Relaxed structures from a DFT study of Cr on Ni's site in Ni (Fm-3m)

They can include metastable forms and reference structures, such as a clean host or a free molecule. Learned potentials proposed many of the starting structures, and made any amorphous part.

A periodic cell (CrNi107, net moment 65.5 μB), relaxed in RPBE:
108
Lattice="0 -10.6589 0 -10.6589 0 0 0 0 -10.6589" pbc="T T T"
Ni -7.104 -8.882 -8.882
Ni -3.555 -8.882 -8.882
Cr 0 -8.882 -8.882
Ni -8.88 -7.104 -8.882
Ni -5.329 -7.105 -8.882
Ni -1.779 -7.104 -8.882
Ni -7.099 -5.323 -8.882
Ni -3.56 -5.323 -8.882
Ni 0 -5.327 -8.882
Ni -8.881 -3.553 -8.882
Ni -5.329 -3.553 -8.882
Ni -1.778 -3.553 -8.882
Ni -7.099 -1.783 -8.882
Ni -3.56 -1.783 -8.882
Ni 0 -1.779 -8.882
Ni -8.88 -0.002 -8.882
Ni -5.329 -0.001 -8.882
Ni -1.779 -0.002 -8.882
Ni -8.88 -8.882 -7.104
Ni -5.329 -8.882 -7.105
Ni -1.779 -8.882 -7.104
Ni -7.105 -7.105 -7.105
Ni -3.554 -7.105 -7.105
Ni 0 -7.104 -7.104
Ni -8.881 -5.328 -7.105
Ni -5.329 -5.33 -7.105
Ni -1.778 -5.328 -7.105
Ni -7.106 -3.553 -7.105
Ni -3.553 -3.553 -7.105
Ni 0 -3.553 -7.105
Ni -8.881 -1.777 -7.105
Ni -5.329 -1.776 -7.105
Ni -1.778 -1.777 -7.105
Ni -7.105 -0.001 -7.105
Ni -3.554 -0.001 -7.105
Ni 0 -0.002 -7.104
Ni -7.099 -8.882 -5.323
Ni -3.56 -8.882 -5.323
Ni 0 -8.882 -5.327
Ni -8.881 -7.105 -5.328
Ni -5.329 -7.105 -5.33
Ni -1.778 -7.105 -5.328
Ni -7.105 -5.329 -5.329
Ni -3.554 -5.329 -5.329
Ni 0 -5.323 -5.323
Ni -8.881 -3.553 -5.33
Ni -5.329 -3.553 -5.329
Ni -1.778 -3.553 -5.33
Ni -7.105 -1.777 -5.329
Ni -3.554 -1.777 -5.329
Ni 0 -1.783 -5.323
Ni -8.881 -0.001 -5.328
Ni -5.329 -0.001 -5.33
Ni -1.778 -0.001 -5.328
Ni -8.881 -8.882 -3.553
Ni -5.329 -8.882 -3.553
Ni -1.778 -8.882 -3.553
Ni -7.106 -7.105 -3.553
Ni -3.553 -7.105 -3.553
Ni 0 -7.105 -3.553
Ni -8.881 -5.33 -3.553
Ni -5.329 -5.329 -3.553
Ni -1.778 -5.33 -3.553
Ni -7.106 -3.553 -3.553
Ni -3.553 -3.553 -3.553
Ni 0 -3.553 -3.553
Ni -8.881 -1.776 -3.553
Ni -5.329 -1.777 -3.553
Ni -1.778 -1.776 -3.553
Ni -7.106 -0.001 -3.553
Ni -3.553 -0.001 -3.553
Ni 0 -0.001 -3.553
Ni -7.099 -8.882 -1.783
Ni -3.56 -8.882 -1.783
Ni 0 -8.882 -1.779
Ni -8.881 -7.105 -1.777
Ni -5.329 -7.105 -1.776
Ni -1.778 -7.105 -1.777
Ni -7.105 -5.329 -1.777
Ni -3.554 -5.329 -1.777
Ni 0 -5.323 -1.783
Ni -8.881 -3.553 -1.776
Ni -5.329 -3.553 -1.777
Ni -1.778 -3.553 -1.776
Ni -7.105 -1.777 -1.777
Ni -3.554 -1.777 -1.777
Ni 0 -1.783 -1.783
Ni -8.881 -0.001 -1.777
Ni -5.329 -0.001 -1.776
Ni -1.778 -0.001 -1.777
Ni -8.88 -8.882 -0.002
Ni -5.329 -8.882 -0.001
Ni -1.779 -8.882 -0.002
Ni -7.105 -7.105 -0.001
Ni -3.554 -7.105 -0.001
Ni 0 -7.104 -0.002
Ni -8.881 -5.328 -0.001
Ni -5.329 -5.33 -0.001
Ni -1.778 -5.328 -0.001
Ni -7.106 -3.553 -0.001
Ni -3.553 -3.553 -0.001
Ni 0 -3.553 -0.001
Ni -8.881 -1.777 -0.001
Ni -5.329 -1.776 -0.001
Ni -1.778 -1.777 -0.001
Ni -7.105 -0.001 -0.001
Ni -3.554 -0.001 -0.001
Ni 0 -0.002 -0.002

A periodic cell (CrNi107, net moment 62 μB), relaxed in PBEsol:
108
Lattice="0 -10.388 0 -10.388 0 0 0 0 -10.388" pbc="T T T"
Ni 0 -10.383 -10.383
Ni -8.662 -8.657 -10.383
Ni -1.726 -8.657 -10.383
Ni 0 -6.931 -10.383
Ni -8.662 -10.383 -8.657
Ni -1.726 -10.383 -8.657
Ni -6.92 -8.657 -8.657
Ni -3.468 -8.657 -8.657
Cr 0 -8.657 -8.657
Ni -8.662 -6.931 -8.657
Ni -5.194 -6.924 -8.657
Ni -1.726 -6.931 -8.657
Ni -6.92 -5.189 -8.657
Ni -3.468 -5.189 -8.657
Ni 0 -5.189 -8.657
Ni -8.655 -3.463 -8.657
Ni -5.194 -3.463 -8.657
Ni -1.733 -3.463 -8.657
Ni -6.92 -1.737 -8.657
Ni -3.468 -1.737 -8.657
Ni 0 -1.736 -8.657
Ni -5.194 -0.002 -8.657
Ni 0 -10.383 -6.931
Ni -8.662 -8.657 -6.931
Ni -5.194 -8.657 -6.924
Ni -1.726 -8.657 -6.931
Ni -6.925 -6.925 -6.925
Ni -3.463 -6.925 -6.925
Ni 0 -6.931 -6.931
Ni -8.657 -5.194 -6.925
Ni -5.194 -5.194 -6.924
Ni -1.731 -5.194 -6.925
Ni -6.926 -3.463 -6.924
Ni -3.462 -3.463 -6.924
Ni 0 -3.463 -6.924
Ni -8.657 -1.731 -6.925
Ni -5.194 -1.731 -6.924
Ni -1.731 -1.731 -6.925
Ni -6.925 0 -6.925
Ni -3.463 0 -6.925
Ni -6.92 -8.657 -5.189
Ni -3.468 -8.657 -5.189
Ni 0 -8.657 -5.189
Ni -8.657 -6.925 -5.194
Ni -5.194 -6.924 -5.194
Ni -1.731 -6.925 -5.194
Ni -6.925 -5.194 -5.194
Ni -3.463 -5.194 -5.194
Ni 0 -5.189 -5.189
Ni -8.656 -3.463 -5.194
Ni -5.194 -3.463 -5.194
Ni -1.732 -3.463 -5.194
Ni -6.925 -1.732 -5.194
Ni -3.463 -1.732 -5.194
Ni 0 -1.737 -5.189
Ni -8.657 0 -5.194
Ni -5.194 -0.001 -5.194
Ni -1.731 0 -5.194
Ni -8.655 -8.657 -3.463
Ni -5.194 -8.657 -3.463
Ni -1.733 -8.657 -3.463
Ni -6.926 -6.924 -3.463
Ni -3.462 -6.924 -3.463
Ni 0 -6.924 -3.463
Ni -8.656 -5.194 -3.463
Ni -5.194 -5.194 -3.463
Ni -1.732 -5.194 -3.463
Ni -6.925 -3.463 -3.463
Ni -3.463 -3.463 -3.463
Ni 0 -3.463 -3.463
Ni -8.656 -1.731 -3.463
Ni -5.194 -1.731 -3.463
Ni -1.732 -1.731 -3.463
Ni -6.926 -0.001 -3.463
Ni -3.462 -0.001 -3.463
Ni 0 -0.002 -3.463
Ni -6.92 -8.657 -1.737
Ni -3.468 -8.657 -1.737
Ni 0 -8.657 -1.736
Ni -8.657 -6.925 -1.731
Ni -5.194 -6.924 -1.731
Ni -1.731 -6.925 -1.731
Ni -6.925 -5.194 -1.732
Ni -3.463 -5.194 -1.732
Ni 0 -5.189 -1.737
Ni -8.656 -3.463 -1.731
Ni -5.194 -3.463 -1.731
Ni -1.732 -3.463 -1.731
Ni -6.925 -1.732 -1.732
Ni -3.463 -1.732 -1.732
Ni 0 -1.737 -1.737
Ni -8.657 0 -1.731
Ni -5.194 -0.001 -1.731
Ni -1.731 0 -1.731
Ni -5.194 -8.657 -0.002
Ni -6.925 -6.925 0
Ni -3.463 -6.925 0
Ni -8.657 -5.194 0
Ni -5.194 -5.194 -0.001
Ni -1.731 -5.194 0
Ni -6.926 -3.463 -0.001
Ni -3.462 -3.463 -0.001
Ni 0 -3.463 -0.002
Ni -8.657 -1.731 0
Ni -5.194 -1.731 -0.001
Ni -1.731 -1.731 0
Ni -6.925 0 0
Ni -3.463 0 0
